Relaxed surfaces of PmCd2F7 (I4/m)

Miller indices refer to the conventional cell with roughly a = 8.8 Å, c = 16.5 Å. A slab's termination, or an adsorbate's site, needn't be the most stable one. Unless it was free, the lattice is the bulk crystal's, which may come from another functional.

A (213) slab (40 Cd, 140 F and 20 Pm atoms), relaxed in r2SCAN+rVV10 with the first 75 atoms held:
200
Lattice="10.4211 0 0 3.5667 18.9463 0 0 0 28.2602" pbc="T T F"
F 8.241 6.212 11.849
F 6.611 16.411 11.826
F 9.673 13.957 11.888
F 12.384 11.475 11.996
F 12.515 17.433 12.153
Cd 7.879 0.478 12.36
Cd 9.591 8 12.373
Pm 1.47 1.71 12.481
Cd 8.763 4.08 12.503
Pm 3.567 13.061 12.539
Cd 7.419 14.294 12.452
Cd 10.963 15.748 12.497
Pm 4.281 16.779 12.519
Cd 5.225 3.096 12.576
Pm 2.097 5.466 12.597
Pm 2.853 9.343 12.559
Cd 6.591 10.374 12.581
Cd 10.135 11.828 12.626
Cd 6.108 6.697 12.718
Cd 7.964 18.122 12.705
F 5.04 8.689 12.925
F 5.17 14.647 13.082
F 5.746 0.964 13.229
F 7.882 12.165 13.19
F 10.943 9.711 13.252
F 11.903 13.735 13.299
F 8.777 16.004 13.335
F 3.044 3.35 13.417
F 10.293 5.628 13.42
F 7.58 8.406 13.392
F 6.767 4.588 13.528
F 1.85 7.531 13.51
F 4.177 11.059 13.538
F 4.097 6.086 13.575
F 8.52 2.148 13.758
F 2.844 0.454 13.853
F 0 0 14.13
F 0.592 3.048 14.104
F 13.396 15.899 14.156
F 11.144 18.492 14.407
F 5.468 16.798 14.503
F 9.811 7.888 14.722
F 9.89 12.86 14.685
F 7.221 14.359 14.733
F 12.138 11.415 14.75
F 3.695 13.318 14.841
F 10.943 15.596 14.843
F 5.211 2.943 14.926
F 6.407 10.541 14.868
F 2.085 5.211 14.961
F 3.044 9.236 15.008
F 8.241 17.983 15.032
F 6.106 6.781 15.07
F 8.818 4.3 15.179
F 8.948 10.258 15.335
Cd 7.879 12.249 15.542
Cd 6.024 0.824 15.555
Cd 3.853 7.118 15.634
Pm 9.707 2.167 15.741
Pm 10.421 5.885 15.721
Cd 7.397 8.573 15.679
Pm 11.135 9.603 15.701
Pm 11.891 13.48 15.663
Cd 8.763 15.85 15.685
Cd 3.024 3.198 15.763
Cd 6.569 4.652 15.808
Cd 5.225 14.867 15.758
Pm 12.518 17.237 15.779
Cd 4.397 10.947 15.887
Cd 6.108 18.468 15.9
F 1.473 1.513 16.107
F 1.603 7.471 16.264
F 7.377 2.535 16.434
F 4.315 4.989 16.372
F 5.746 12.734 16.411
F 6.426 14.811 7.998
F 4.638 7.021 8.059
F 5.149 11.062 8.101
F 3.914 14.095 8.1
F 3.338 3.4 8.207
F 5.548 0.494 8.359
F 9.957 6.167 8.448
F 7.31 8.58 8.417
F 6.071 18.497 8.353
F 9.359 2.063 8.513
F 10.62 9.857 8.454
F 2.808 9.259 8.569
F 6.605 4.903 8.738
F 2.144 5.871 8.687
F 12.281 17.356 8.66
F 7.944 12.27 8.817
F 11.579 13.364 8.805
F 8.713 16.159 8.812
Pm 5.098 9 9.045
Cd 11.458 7.798 9.137
Pm 3.634 1.37 9.234
Pm 5.647 13.001 9.193
Cd 7.465 2.747 9.342
Cd 12.985 15.224 9.281
Pm 4.316 5.215 9.367
Pm 6.487 16.512 9.449
Cd 10.146 17.714 9.399
Cd 9.995 0.19 9.466
Cd 11.035 4.459 9.534
Cd 7.995 6.491 9.469
Cd 8.674 10.214 9.47
Cd 12.21 11.155 9.502
Cd 9.558 13.86 9.536
F 5.3 2.905 9.768
F 1.417 1.78 9.902
F 4.143 17.189 9.927
F 7.742 0.552 10.046
F 8.884 4.321 10.106
F 9.299 8.147 10.165
F 3.456 12.573 10.177
F 10.931 15.612 10.178
F 6.576 10.301 10.336
F 7.5 14.353 10.276
F 6.018 7.261 10.409
F 10.18 11.789 10.35
F 5.028 14.926 10.376
F 7.815 18.263 10.36
F 2.703 4.19 10.705
F 11.763 9.192 10.83
F 4.035 10.036 10.768
F 11.065 6.394 11.014
F 3.299 6.946 11.024
F 5.205 4.963 11.443
F 9.877 1.1 11.523
F 3.665 1.669 11.507
F 13.228 15.067 11.545
F 7.238 2.681 11.576
F 5.733 12.527 11.57
F 5.355 18.589 11.618
F 10.9 3.732 11.694
F 9.979 17.712 11.695
F 8.772 10.128 11.807
F 5.21 8.823 16.414
F 3.99 1.235 16.54
F 3.095 15.167 16.544
F 8.681 0.356 16.648
F 8.265 6.467 16.628
F 6.756 16.345 16.641
F 0.743 3.899 16.652
F 10.341 17.405 16.707
F 4.082 17.816 16.72
F 8.705 13.934 16.8
F 2.959 12.403 17.087
F 10.718 11.926 17.159
F 2.239 9.727 17.411
F 11.155 14.788 17.374
F 9.941 8.902 17.464
F 6.123 0.695 17.815
F 7.925 11.63 17.797
F 8.91 4.062 17.867
F 3.829 7.17 17.897
F 7.397 8.671 17.908
F 2.979 3.339 18.032
F 6.493 4.69 17.961
F 10.529 6.373 18.055
F 4.747 10.817 18.111
F 5.25 14.691 18.067
F 9.99 1.929 18.165
F 8.818 16.031 18.248
F 6.065 18.505 18.172
F 12.474 16.877 18.272
Cd 4.421 5.079 18.73
Cd 1.791 7.815 18.775
Cd 5.324 8.759 18.819
Cd 6.034 12.523 18.773
Cd 3.117 14.864 18.83
Cd 3.9 18.805 18.796
Cd 3.84 1.212 18.898
Pm 7.488 2.329 18.896
Pm 9.711 13.848 18.867
Cd 6.636 16.331 18.9
Cd 0.971 3.714 18.96
Cd 2.544 11.255 19.025
Pm 8.323 5.933 19.062
Pm 10.33 17.702 19.065
Pm 8.904 9.977 19.191
F 5.201 2.901 19.251
F 2.401 5.616 19.433
F 11.953 13.297 19.394
F 8.661 0.226 19.452
F 6.047 6.714 19.48
F 7.438 14.131 19.517
F 11.203 9.756 19.639
F 4.487 16.722 19.579
F 1.734 1.612 19.677
F 4.061 12.931 19.704
F 8.051 18.013 19.66
F 3.369 9.15 19.783
F 6.72 10.394 19.872
F 8.879 7.898 20.107
F 9.43 11.979 20.108
F 10.549 15.657 20.092
F 10.056 4.855 20.154
F 6.433 0.743 20.265
F 7.538 4.094 20.251

A (114) slab (30 Cd, 105 F and 15 Pm atoms), relaxed in r2SCAN+rVV10 with the first 62 atoms held:
150
Lattice="12.1932 0 0 6.0966 14.8359 0 0 0 26.3697" pbc="T T F"
F 1.977 1.486 11.213
F 7.769 0.08 11.317
F 14.17 8.941 11.267
Cd 8.68 2.604 11.419
F 3.048 4.913 11.448
F 9.145 4.913 11.448
F 17.278 12.424 11.384
Cd 3.513 7.221 11.477
F 13.205 12.238 11.513
F 10.217 0.884 11.63
F 4.424 9.745 11.58
F 10.217 8.339 11.684
Pm 10.973 11.89 11.754
F 11.344 14.239 11.786
F 6.792 3.781 11.963
Cd 12.193 1.785 12.287
F 12.888 4.034 12.327
Cd 7.264 6.058 12.284
F 7.769 8.35 12.547
Pm 14.706 10.828 12.49
F 6.463 14.396 12.548
F 4.271 2.852 12.607
F 12.559 7.016 12.601
F 9.258 10.657 12.609
Cd 3.513 0.685 12.75
F 9.145 13.216 12.726
F 15.241 13.216 12.726
Cd 11.026 5.293 12.814
F 10.368 3.105 12.971
F 5.248 7.673 13.016
Pm 6.097 9.825 13.185
F 12.193 9.825 13.185
F 7.922 1.71 13.399
F 6.945 11.977 13.354
Cd 2.583 4.13 13.62
F 3.048 6.434 13.644
F 9.145 6.434 13.644
Cd 13.361 14.358 13.556
F 1.825 1.962 13.763
F 5.731 5.254 13.822
F 15.128 8.994 13.761
F 16.617 11.3 13.823
F 11.827 12.635 13.769
Pm 9.681 8.822 13.88
F 5.401 0.781 14.042
Cd 6.097 3.029 14.082
Cd 17.122 13.593 14.086
F 11.498 1.034 14.407
F 13.042 5.412 14.584
Pm 13.413 7.76 14.616
F 8.073 3.93 14.74
F 14.17 11.311 14.686
F 7.769 9.905 14.79
F 11.182 7.413 14.857
Cd 8.68 12.429 14.892
F 9.145 14.738 14.921
F 15.241 14.738 14.921
Cd 9.61 2.211 14.95
F 7.108 7.227 14.986
F 10.521 4.735 15.053
F 10.217 10.71 15.103
F 4.12 3.329 15.157
F 4.464 7.131 7.217
F 0.992 1.824 7.396
F 8.061 5.862 7.865
F 4.401 0.381 8.081
Cd 15.028 8.094 8.083
F 15.527 10.273 8.098
F 11.476 4.383 8.197
Pm 11.184 2.147 8.386
F 13.137 9.073 8.432
Cd 6.162 6.654 8.647
F 9.745 0.452 8.698
F 5.408 4.602 8.713
F 6.864 8.933 8.784
Pm 2.456 1.143 9.031
F 13.937 13.443 8.973
F 10.303 7.822 9.137
Cd 13.388 11.167 9.086
F 6.18 12.182 9.145
F 2.679 3.376 9.205
Cd 9.637 5.61 9.262
F 9.479 3.208 9.433
Cd 5.159 10.255 9.418
F 0.214 0.293 9.453
F 11.568 12.625 9.524
Pm 6.009 0.048 9.685
F 14.043 6.754 9.706
F 4.42 8.097 9.652
F 7.005 2.039 9.868
Cd 13.389 4.667 10.145
Cd 8.665 9.034 10.148
F 8.956 14.021 10.136
F 12.143 2.783 10.238
F 9.145 11.32 10.236
F 7.876 6.923 10.297
F 15.251 11.549 10.257
F 4.399 1.544 10.379
F 11.846 10.225 10.411
Pm 15.735 13.835 10.445
Cd 12.149 8.028 10.487
Cd 4.931 3.786 10.591
F 11.516 5.782 10.57
F 5.421 6.028 10.97
F 6.9 10.385 11.07
Pm 7.356 12.695 11.089
Pm 4.837 6.956 15.28
F 5.293 9.265 15.3
F 6.772 13.622 15.399
Cd 1.166 1.029 15.778
F 12.871 13.869 15.799
Pm 8.652 5.816 15.925
Cd 12.237 11.623 15.883
F 1.697 3.271 15.99
F 12.541 9.426 15.959
F 6.147 2.032 16.132
F 9.135 8.102 16.112
F 15.241 8.331 16.134
F 16.511 12.728 16.073
Cd 4.901 0.148 16.225
F 3.237 5.63 16.234
Cd 15.722 10.616 16.221
F 11.285 2.776 16.502
Pm 12.281 4.766 16.685
F 7.773 11.554 16.718
F 10.343 12.896 16.664
F 12.818 7.025 16.846
F 8.811 1.607 16.937
F 5.883 4.522 16.917
Cd 7.034 9.396 16.952
Cd 14.749 14.04 17.108
F 3.418 1.438 17.165
F 6.013 7.468 17.225
F 14.083 11.829 17.232
Pm 3.641 3.672 17.339
Cd 10.999 8.484 17.284
F 10.449 6.208 17.397
F 5.33 10.717 17.586
F 0.689 0.213 17.657
F 8.544 4.363 17.671
Cd 6.032 12.997 17.723
F 11.249 10.578 17.938
Pm 7.106 2.667 17.984
F 6.813 0.432 18.173
F 13.888 4.434 18.288
F 8.859 9.378 18.272
Cd 9.358 11.556 18.287
F 16.325 13.789 18.504
F 5.105 2.991 18.974
F 7.73 12.519 19.152

A (112) slab (30 Cd, 105 F and 15 Pm atoms), relaxed in r2SCAN+rVV10 with the first 76 atoms held:
150
Lattice="10.4211 0 0 0 12.1932 0 0 0 31.3547" pbc="T T F"
F 3.898 4.424 12.047
F 4.761 1.977 12.074
F 0.243 3.048 12.123
F 0.243 9.145 12.123
F 6.942 7.922 12.339
Cd 5.829 0 12.394
F 7.301 1.825 12.598
Pm 1.818 10.973 12.598
F 9.611 6.463 12.684
F 3.416 6.945 12.715
F 1.571 1.012 12.941
Cd 8.484 9.61 12.869
F 1.438 5.085 13.124
Cd 4.946 8.68 13.196
F 10.014 11.344 13.35
F 3.819 11.827 13.38
F 6.128 4.271 13.466
Pm 1.191 7.317 13.467
Cd 7.601 6.097 13.671
F 6.488 10.368 13.726
F 2.765 3.048 13.942
F 2.765 9.145 13.942
F 9.532 1.672 14.018
F 8.669 4.12 13.991
Cd 4.118 4.929 14.344
F 5.467 6.792 14.383
Pm 0.435 3.584 14.515
F 5.827 0.695 14.642
F 8.241 8.073 14.584
F 0.313 9.032 14.684
Cd 7.118 2.583 14.763
F 1.806 11.344 14.947
Cd 3.574 1.167 15.099
F 2.565 6.463 15.119
F 8.539 10.521 15.395
Pm 10.142 0 15.505
F 4.932 3.048 15.505
F 10.142 6.097 15.505
F 4.932 9.145 15.505
F 1.325 1.672 15.615
F 7.299 5.731 15.891
Cd 6.29 11.026 15.911
F 8.057 0.849 16.062
Cd 2.745 9.61 16.247
F 9.55 3.161 16.325
F 1.622 4.12 16.425
F 4.036 11.498 16.367
Pm 9.428 8.609 16.494
F 4.396 5.401 16.626
Cd 5.745 7.264 16.665
F 1.194 8.073 17.019
F 0.331 10.521 16.991
F 7.098 3.048 17.067
F 7.098 9.145 17.067
F 3.375 1.825 17.283
Cd 2.263 6.097 17.338
Pm 8.672 4.876 17.542
F 3.735 7.922 17.543
F 6.045 0.366 17.629
F 10.271 0.849 17.659
Cd 4.917 3.513 17.813
F 8.425 7.108 17.885
Cd 1.379 2.583 18.14
F 8.293 11.182 18.069
F 6.447 5.248 18.294
F 0.252 5.731 18.325
Pm 8.045 1.22 18.411
F 2.562 10.368 18.411
Cd 4.034 0 18.616
F 2.921 4.271 18.67
F 9.62 3.048 18.886
F 9.62 9.145 18.886
F 5.102 10.217 18.935
F 5.965 7.769 18.962
F 1.901 0.695 19.327
Cd 0.551 11.026 19.288
F 2.333 0.839 7.827
F 4.426 11.164 7.848
F 9.707 10.181 8.476
Pm 4.375 1.045 8.81
Cd 0.69 12.045 8.822
F 3.234 7.627 8.858
F 1.905 10.076 8.897
F 6.402 9.103 9.006
F 8.964 0.49 9.301
F 6.09 2.347 9.367
Pm 4.14 9.65 9.524
Cd 7.831 10.835 9.507
F 3.519 2.986 9.578
F 9.294 6.747 9.655
F 5.497 5.397 9.92
Cd 0.277 8.759 9.901
F 5.847 11.831 9.881
F 0.885 1.635 10.177
Cd 7.13 7.233 10.213
F 1.606 4.547 10.411
Pm 3.392 6.075 10.535
F 3.192 0.15 10.567
F 8.581 3.207 10.567
F 8.533 9.066 10.656
F 4.937 7.79 10.774
F 0.34 11.351 10.879
Cd 9.85 4.975 10.973
F 1.288 7.042 11.012
Cd 6.375 3.518 11.229
F 2.646 9.314 11.234
Cd 9.325 1.264 11.488
F 7.592 5.431 11.459
Pm 2.476 2.587 11.555
F 5.005 10.223 11.593
F 7.917 11.555 11.68
F 4.875 1.951 19.421
Pm 7.311 9.645 19.418
F 2.223 6.764 19.574
Cd 3.588 8.555 19.652
F 7.304 2.819 19.826
F 8.6 5.204 20.036
F 9.458 0.543 20.097
Cd 0.034 7.189 20.181
F 1.34 3.099 20.356
F 4.994 4.372 20.358
F 1.319 9.126 20.37
F 8.263 7.763 20.526
F 6.573 11.975 20.58
Pm 6.519 6.158 20.749
Cd 2.783 4.912 20.806
F 3.904 0.159 21.032
F 8.84 10.342 21.035
Cd 9.562 3.452 21.142
F 4.312 6.721 21.101
F 0.618 5.323 21.384
F 6.202 9.196 21.381
Cd 2.068 1.36 21.523
Pm 5.789 2.407 21.484
F 0.989 11.629 21.513
F 3.584 9.44 21.616
F 3.521 2.981 22.015
F 7.991 1.867 22.148
F 6.883 4.323 22.101
Cd 9.141 12.191 22.283
F 0.045 8.032 22.392
Pm 5.129 10.981 22.397
F 0.138 1.903 22.452
Cd 1.496 9.748 22.565
Cd 8.423 8.883 22.721
F 7.212 7.09 22.758
F 5.432 0.903 23.136
F 7.246 10.752 23.289
F 9.965 10.477 23.486
F 3.145 10.89 23.572

A (101) slab (20 Cd, 70 F and 10 Pm atoms), relaxed in r2SCAN+rVV10 with the first 49 atoms held:
100
Lattice="8.6219 0 0 -4.3109 9.4876 0 0 0 31.2733" pbc="T T F"
F 1.52 8.87 12.085
F 1.782 4.325 12.183
Cd 0 2.792 12.298
Cd 5.97 5.412 12.511
F -0.582 7.123 12.506
F 1.657 1.336 12.834
F 4.311 3.764 12.794
Pm 3.397 8.288 13.225
F 7.483 1.101 13.295
F -2.951 8.22 13.36
F 6.84 3.599 13.606
F 1.783 6.578 13.575
F 3.729 0.067 13.746
Cd 5.312 1.818 13.663
F 4.311 6.144 14.008
Cd 2.652 4.502 14.294
F 0.799 3.152 14.482
F -1.783 6.048 14.613
Pm 0 7.529 14.714
F 1.783 9.009 14.815
F 3.512 2.418 14.946
Cd 1.659 1.068 15.134
F 4.311 8.914 15.42
F 0.582 5.503 15.682
F 6.093 1.971 15.822
Cd -1.001 3.752 15.765
F -1.783 8.48 15.853
F 5.45 4.469 16.133
F 2.951 6.838 16.068
Pm 5.225 6.769 16.203
F 0 1.806 16.634
F 2.654 4.234 16.594
Cd 6.963 0.158 16.917
F 0.582 7.934 16.922
Cd 4.311 2.778 17.13
F 2.529 1.245 17.245
F -1.52 6.188 17.343
Pm 1.671 5.985 17.74
F 0 4.185 17.848
F -3.172 8.176 18.024
F 5.11 0.798 18.121
Cd -1.001 8.895 18.388
F 2.654 7.941 18.485
F 5.967 3.199 18.624
F 4.311 5.57 18.554
Cd 1.001 2.245 18.72
F 7.823 0.854 18.988
F 3.172 2.964 19.085
F 0 6.955 19.261
F 0.037 8.864 7.75
F 7.094 0.507 8.032
F -0.242 2.931 8.097
F 5.833 5.721 8.151
F -3.394 8.359 8.309
Cd -1.359 7.39 8.407
Pm 0.405 1.016 9.03
F 4.946 2.563 9.084
F -0.169 5.676 9.053
Cd -1.739 4.015 9.217
Pm 5.433 0.346 9.508
F 2.694 0.532 9.541
Cd 4.229 6.626 9.484
F 2.632 5.067 9.555
F 2.374 7.854 9.588
F -0.125 8.039 10.249
F 7.253 1.82 10.419
F 1.318 2.542 10.441
F 5.209 4.688 10.561
Cd 3.402 3.35 10.683
F -2.511 7.104 10.721
Cd 1.131 6.168 10.859
F -3.977 9.307 11.081
F -0.83 4.607 11.35
F 4.29 1.385 11.489
F 3.492 6.654 11.629
Pm -1.665 9.062 11.68
Pm -1.748 5.174 19.281
F 1.742 0.463 19.912
F 1.621 5.032 19.864
Cd 4.32 8.337 19.958
Cd 6.058 1.401 20.229
F -0.502 3.327 20.215
F -2.446 7.145 20.375
F 0.083 9.269 20.372
Pm 3.403 4.234 20.971
F 3.416 6.543 21.175
Cd 1.203 7.319 21.169
F 2.587 9.005 21.186
F 5.644 4.694 21.289
F -0.489 5.663 21.345
F 4.346 2.188 21.562
Cd 2.898 0.469 21.819
F 1.749 2.474 21.822
F 7.049 2.045 22.233
Pm -0.16 3.688 22.411
F 1.855 4.887 22.605
Cd -2.139 6.735 22.557
F -3.018 8.689 22.595
F -0.317 8.068 22.671
F -1.433 5.058 23.728
